Relaxed structures from a DFT study of Cu substituting for Ru at the Σ3 (111)[1-10] symmetric tilt grain boundary in CsCl-type RuAl

They can include metastable forms and reference structures, such as a clean host or a free molecule. Learned potentials proposed many of the starting structures, and made any amorphous part.

A periodic cell (Al56CuRu55), relaxed in r2SCAN with the first 20 atoms held:
112
Lattice="8.4373 0 0 4.2186 7.3069 0 0 0 24.9677" pbc="T T T"
Al 4.219 1.218 0
Al 8.437 1.218 0
Al 6.328 4.871 0
Al 10.547 4.871 0
Ru 2.109 0 1.16
Ru 6.328 0 1.16
Ru 4.219 3.653 1.16
Ru 8.437 3.653 1.16
Al 2.109 2.436 1.958
Al 6.328 2.436 1.958
Al 4.219 6.089 1.958
Al 8.437 6.089 1.958
Al 2.109 2.436 23.01
Al 6.328 2.436 23.01
Al 4.219 6.089 23.01
Al 8.437 6.089 23.01
Ru 2.109 0 23.808
Ru 6.328 0 23.808
Ru 4.219 3.653 23.808
Ru 8.437 3.653 23.808
Ru 4.219 1.217 2.616
Ru 8.437 1.217 2.615
Ru 6.328 4.87 2.616
Ru 10.546 4.87 2.613
Al 4.219 3.651 3.752
Al 8.437 3.651 3.752
Al 6.328 7.305 3.755
Al 10.547 7.306 3.752
Ru 2.109 2.433 4.491
Ru 6.328 2.434 4.493
Ru 4.22 6.088 4.49
Ru 8.437 6.088 4.49
Al 4.219 1.218 5.364
Al 8.436 1.218 5.364
Al 6.328 4.87 5.364
Al 10.547 4.87 5.358
Ru 4.216 3.655 6.242
Ru 8.441 3.656 6.242
Ru 10.546 7.303 6.242
Ru 2.109 0 6.251
Al 2.109 2.433 7.122
Al 6.328 2.437 7.122
Al 4.222 6.092 7.121
Al 8.434 6.092 7.122
Ru 4.213 1.217 7.994
Ru 8.443 1.216 7.995
Ru 6.328 4.88 7.995
Ru 10.547 4.873 7.984
Al 6.328 0.008 8.733
Al 4.223 3.653 8.733
Al 8.433 3.653 8.733
Al 2.109 0.002 8.766
Ru 2.11 2.436 9.867
Ru 6.328 2.438 9.852
Ru 4.218 6.09 9.868
Ru 8.437 6.091 9.867
Al 4.228 1.224 10.512
Al 8.429 1.224 10.513
Al 6.329 4.864 10.513
Al 10.546 4.872 10.529
Cu 2.109 0.003 11.227
Ru 6.329 0.001 11.332
Ru 4.219 3.654 11.333
Ru 8.437 3.654 11.334
Al 2.109 2.328 12.476
Al 6.327 2.438 12.479
Al 4.314 6.149 12.48
Al 8.343 6.148 12.479
Ru 4.213 3.655 13.64
Ru 8.441 3.656 13.641
Ru 10.546 7.303 13.639
Ru 2.11 0.002 13.689
Al 4.222 1.219 14.434
Al 8.433 1.218 14.433
Al 6.327 4.869 14.433
Al 10.546 4.873 14.442
Ru 6.328 2.437 15.101
Ru 2.109 2.45 15.104
Ru 4.207 6.082 15.107
Ru 8.448 6.082 15.108
Al 2.109 0 16.221
Al 6.328 0.001 16.233
Al 4.219 3.655 16.235
Al 8.437 3.654 16.235
Ru 4.219 1.219 16.973
Ru 8.436 1.219 16.973
Ru 6.328 4.871 16.974
Ru 10.546 4.872 16.983
Al 2.109 2.434 17.843
Al 6.327 2.436 17.843
Al 4.22 6.09 17.843
Al 8.436 6.09 17.844
Ru 2.109 0 18.721
Ru 6.328 0 18.724
Ru 4.218 3.653 18.725
Ru 8.437 3.653 18.725
Al 4.218 1.216 19.605
Al 8.438 1.216 19.605
Al 6.328 4.871 19.605
Al 10.546 4.87 19.607
Ru 2.109 2.434 20.476
Ru 6.328 2.434 20.476
Ru 4.218 6.087 20.476
Ru 8.437 6.088 20.476
Al 4.218 3.651 21.216
Al 8.438 3.652 21.216
Al 6.327 7.305 21.215
Al 10.546 7.305 21.216
Ru 4.219 1.217 22.351
Ru 8.437 1.217 22.351
Ru 6.328 4.871 22.351
Ru 10.547 4.87 22.352

A periodic cell (Al56CuRu55), relaxed in r2SCAN with the first 20 atoms held:
112
Lattice="8.4373 0 0 4.2186 7.3069 0 0 0 24.9677" pbc="T T T"
Al 4.219 1.218 0
Al 8.437 1.218 0
Al 6.328 4.871 0
Al 10.547 4.871 0
Ru 2.109 0 1.16
Ru 6.328 0 1.16
Ru 4.219 3.653 1.16
Ru 8.437 3.653 1.16
Al 2.109 2.436 1.958
Al 6.328 2.436 1.958
Al 4.219 6.089 1.958
Al 8.437 6.089 1.958
Al 2.109 2.436 23.01
Al 6.328 2.436 23.01
Al 4.219 6.089 23.01
Al 8.437 6.089 23.01
Ru 2.109 0 23.808
Ru 6.328 0 23.808
Ru 4.219 3.653 23.808
Ru 8.437 3.653 23.808
Ru 4.221 1.215 2.608
Ru 8.434 1.215 2.608
Ru 6.328 4.87 2.613
Ru 10.547 4.873 2.608
Al 4.223 3.655 3.755
Al 8.433 3.654 3.754
Al 6.328 7.3 3.755
Al 10.547 7.305 3.757
Ru 2.11 2.434 4.465
Ru 6.328 2.428 4.493
Ru 4.214 6.091 4.494
Ru 8.442 6.091 4.493
Al 6.328 4.871 5.349
Al 4.218 1.218 5.368
Al 8.439 1.218 5.367
Al 10.547 4.869 5.367
Ru 4.221 3.654 6.246
Ru 8.435 3.654 6.246
Ru 6.329 7.305 6.247
Ru 6.328 0 6.251
Al 2.11 2.437 7.008
Al 6.328 2.422 7.125
Al 4.207 6.096 7.124
Al 8.45 6.096 7.124
Ru 4.179 1.242 8.03
Ru 8.477 1.242 8.029
Ru 10.547 4.827 8.028
Ru 6.328 4.873 7.968
Al 6.328 0.002 8.739
Al 4.279 3.69 8.741
Al 8.377 3.69 8.74
Al 6.328 7.239 8.742
Cu 2.11 2.436 9.669
Ru 6.329 2.428 9.841
Ru 4.211 6.094 9.839
Ru 8.446 6.094 9.84
Al 6.329 4.873 10.532
Al 4.221 1.217 10.566
Al 8.437 1.216 10.565
Al 10.548 4.871 10.564
Ru 6.328 0 11.339
Ru 2.111 0.052 11.325
Ru 4.178 3.63 11.324
Ru 8.481 3.628 11.322
Al 2.111 2.44 12.432
Al 6.329 2.454 12.457
Al 4.232 6.086 12.454
Al 8.425 6.085 12.455
Ru 6.328 0.001 13.654
Ru 4.223 3.659 13.659
Ru 8.433 3.658 13.658
Ru 6.327 7.303 13.661
Al 4.217 1.222 14.442
Al 8.438 1.222 14.442
Al 10.546 4.871 14.442
Al 6.328 4.872 14.451
Ru 2.109 2.438 15.096
Ru 6.327 2.432 15.095
Ru 4.214 6.095 15.092
Ru 8.441 6.095 15.094
Al 2.109 0.004 16.24
Al 6.328 0.003 16.241
Al 4.217 3.656 16.239
Al 8.438 3.656 16.238
Ru 4.219 1.22 16.976
Ru 8.437 1.22 16.976
Ru 6.328 4.874 16.976
Ru 10.547 4.875 16.975
Al 2.109 2.438 17.845
Al 6.328 2.437 17.846
Al 4.219 6.091 17.846
Al 8.437 6.091 17.846
Ru 2.109 0.001 18.727
Ru 6.328 0.001 18.726
Ru 4.219 3.655 18.727
Ru 8.437 3.654 18.727
Al 4.219 1.218 19.608
Al 8.437 1.218 19.608
Al 6.328 4.871 19.608
Al 10.547 4.871 19.607
Ru 2.109 2.435 20.478
Ru 6.328 2.435 20.479
Ru 4.219 6.088 20.479
Ru 8.437 6.088 20.479
Al 2.109 -0.001 21.217
Al 4.219 3.652 21.217
Al 8.437 3.652 21.217
Al 10.547 7.306 21.217
Ru 4.219 1.217 22.353
Ru 8.437 1.217 22.353
Ru 6.328 4.871 22.353
Ru 10.547 4.871 22.353

A slab (Al56CuRu55, net moment 7.4 μB), relaxed in r2SCAN with the first 20 atoms held:
112
Lattice="8.4373 0 0 4.2186 7.3069 0 0 0 36.33" pbc="T T F"
Al 2.105 2.441 15.773
Al 6.323 2.441 15.773
Al 4.214 6.095 15.773
Al 8.433 6.095 15.773
Ru 2.105 0.006 16.574
Ru 6.323 0.006 16.574
Ru 4.214 3.659 16.574
Ru 8.433 3.659 16.574
Al 4.214 1.224 17.731
Al 8.433 1.224 17.731
Al 6.323 4.877 17.731
Al 10.542 4.877 17.731
Ru 2.105 0.006 18.892
Ru 6.323 0.006 18.892
Ru 4.214 3.659 18.892
Ru 8.433 3.659 18.892
Al 2.105 2.441 19.678
Al 6.323 2.441 19.678
Al 4.214 6.095 19.678
Al 8.433 6.095 19.678
Ru 6.322 0.139 6.535
Ru 4.235 3.608 6.577
Ru 8.408 3.604 6.577
Al 4.059 1.115 7.211
Al 8.589 1.112 7.209
Al 6.324 5.003 7.233
Al 10.539 4.953 7.157
Ru 6.324 2.427 7.829
Ru 2.104 2.55 7.925
Ru 4.173 6.047 7.967
Ru 8.472 6.05 7.968
Al 2.104 0.007 8.871
Al 6.323 0.01 9
Al 4.238 3.654 9.028
Al 8.408 3.656 9.028
Ru 4.196 1.214 9.743
Ru 8.45 1.214 9.742
Ru 6.323 4.897 9.766
Ru 10.542 4.874 9.787
Al 2.104 2.439 10.621
Al 6.323 2.437 10.602
Al 4.212 6.097 10.629
Al 8.434 6.097 10.63
Ru 2.104 0.006 11.454
Ru 6.323 0.008 11.489
Ru 4.216 3.656 11.498
Ru 8.431 3.656 11.498
Al 4.209 1.219 12.374
Al 8.437 1.219 12.374
Al 6.323 4.883 12.385
Al 10.542 4.878 12.386
Ru 2.104 2.441 13.242
Ru 6.323 2.44 13.232
Ru 4.214 6.096 13.244
Ru 8.432 6.095 13.244
Al 2.104 0.006 13.965
Al 6.323 0.008 13.982
Al 4.216 3.657 13.986
Al 8.431 3.657 13.987
Ru 4.213 1.224 15.111
Ru 8.433 1.224 15.111
Ru 6.323 4.879 15.113
Ru 10.542 4.877 15.113
Ru 4.214 1.224 20.355
Ru 8.433 1.224 20.355
Ru 6.324 4.878 20.355
Ru 10.542 4.877 20.355
Al 2.104 0.005 21.485
Al 6.324 0.005 21.485
Al 4.214 3.659 21.484
Al 8.433 3.659 21.481
Ru 2.103 2.442 22.215
Ru 6.325 2.442 22.214
Ru 4.214 6.094 22.212
Ru 8.433 6.093 22.215
Al 4.214 1.224 23.057
Al 8.433 1.222 23.081
Al 6.322 4.878 23.082
Al 10.543 4.878 23.082
Ru 2.105 0.006 23.985
Ru 6.323 0.006 23.985
Ru 4.214 3.659 23.985
Ru 8.433 3.659 23.977
Al 2.099 2.445 24.816
Al 6.329 2.445 24.816
Al 4.214 6.094 24.803
Al 8.433 6.087 24.816
Ru 4.214 1.222 25.644
Ru 8.433 1.223 25.697
Ru 6.324 4.876 25.698
Ru 10.542 4.876 25.698
Al 2.109 0.006 26.579
Al 6.319 0.006 26.579
Al 4.214 3.653 26.578
Al 8.433 3.658 26.564
Ru 2.095 2.444 27.403
Ru 6.333 2.444 27.403
Ru 4.214 6.093 27.377
Ru 8.433 6.082 27.402
Al 4.214 1.222 28.115
Al 8.433 1.206 28.267
Al 6.309 4.884 28.266
Al 10.556 4.884 28.267
Ru 2.116 0.01 29.193
Ru 6.312 0.01 29.193
Ru 4.214 3.643 29.192
Ru 8.433 3.658 29.155
Al 4.214 6.09 29.832
Al 2.108 2.436 29.906
Al 6.32 2.436 29.906
Al 8.433 6.097 29.906
Cu 4.214 1.22 30.511

A slab (Al56CuRu55, net moment 6.9 μB), relaxed in r2SCAN with the first 20 atoms held:
112
Lattice="8.4373 0 0 4.2186 7.3069 0 0 0 36.33" pbc="T T F"
Al 2.105 2.441 15.773
Al 6.323 2.441 15.773
Al 4.214 6.095 15.773
Al 8.433 6.095 15.773
Ru 2.105 0.006 16.574
Ru 6.323 0.006 16.574
Ru 4.214 3.659 16.574
Ru 8.433 3.659 16.574
Al 4.214 1.224 17.731
Al 8.433 1.224 17.731
Al 6.323 4.877 17.731
Al 10.542 4.877 17.731
Ru 2.105 0.006 18.892
Ru 6.323 0.006 18.892
Ru 4.214 3.659 18.892
Ru 8.433 3.659 18.892
Al 2.105 2.441 19.678
Al 6.323 2.441 19.678
Al 4.214 6.095 19.678
Al 8.433 6.095 19.678
Cu 2.137 0.024 6.534
Ru 6.362 -0.001 6.535
Ru 8.335 3.601 6.483
Ru 4.229 3.698 6.534
Al 4.191 1.213 7.236
Al 8.525 1.191 7.23
Al 10.455 4.827 7.224
Al 6.343 4.971 7.229
Ru 6.348 2.453 7.844
Ru 2.129 2.456 7.946
Ru 4.144 6.055 7.891
Ru 8.458 6.111 7.945
Al 2.102 0.005 8.979
Al 6.313 0.017 8.997
Al 4.218 3.645 8.996
Al 8.446 3.668 8.967
Ru 8.437 1.219 9.749
Ru 6.322 4.884 9.748
Ru 4.211 1.222 9.769
Ru 10.546 4.879 9.791
Al 2.103 2.438 10.619
Al 6.327 2.444 10.602
Al 4.219 6.098 10.611
Al 8.428 6.095 10.618
Ru 2.103 0.005 11.488
Ru 6.325 0.008 11.489
Ru 4.217 3.66 11.488
Ru 8.43 3.658 11.479
Al 4.212 1.223 12.386
Al 8.435 1.225 12.378
Al 6.325 4.879 12.378
Al 10.54 4.876 12.392
Ru 2.104 2.441 13.242
Ru 6.324 2.442 13.236
Ru 4.214 6.095 13.24
Ru 8.432 6.096 13.242
Al 2.104 0.005 13.982
Al 6.324 0.007 13.982
Al 4.215 3.659 13.982
Al 8.432 3.659 13.977
Ru 4.214 1.224 15.11
Ru 8.432 1.225 15.11
Ru 6.324 4.876 15.11
Ru 10.542 4.878 15.113
Ru 4.214 1.224 20.355
Ru 8.433 1.224 20.355
Ru 6.324 4.877 20.354
Ru 10.542 4.877 20.355
Al 2.105 0.005 21.483
Al 6.323 0.005 21.484
Al 4.214 3.659 21.484
Al 8.433 3.659 21.484
Ru 2.105 2.441 22.214
Ru 6.323 2.441 22.214
Ru 4.214 6.095 22.214
Ru 8.433 6.095 22.214
Al 4.214 1.224 23.08
Al 8.433 1.224 23.08
Al 6.323 4.877 23.08
Al 10.542 4.877 23.08
Ru 2.105 0.006 23.98
Ru 6.323 0.006 23.98
Ru 4.214 3.659 23.98
Ru 8.433 3.659 23.981
Al 2.105 2.441 24.809
Al 6.323 2.441 24.809
Al 4.214 6.094 24.809
Al 8.433 6.094 24.809
Ru 4.214 1.222 25.696
Ru 8.433 1.222 25.696
Ru 6.323 4.876 25.696
Ru 10.542 4.876 25.696
Al 2.105 0.004 26.571
Al 6.323 0.004 26.571
Al 4.214 3.658 26.571
Al 8.433 3.658 26.571
Ru 2.105 2.439 27.387
Ru 6.323 2.439 27.387
Ru 4.214 6.093 27.387
Ru 8.433 6.093 27.387
Al 4.214 1.222 28.251
Al 8.433 1.222 28.251
Al 6.323 4.876 28.251
Al 10.542 4.876 28.25
Ru 2.105 0.004 29.178
Ru 6.323 0.004 29.177
Ru 4.214 3.658 29.177
Ru 8.433 3.658 29.178
Al 2.105 2.438 29.837
Al 6.323 2.438 29.837
Al 4.214 6.092 29.837
Al 8.433 6.092 29.837
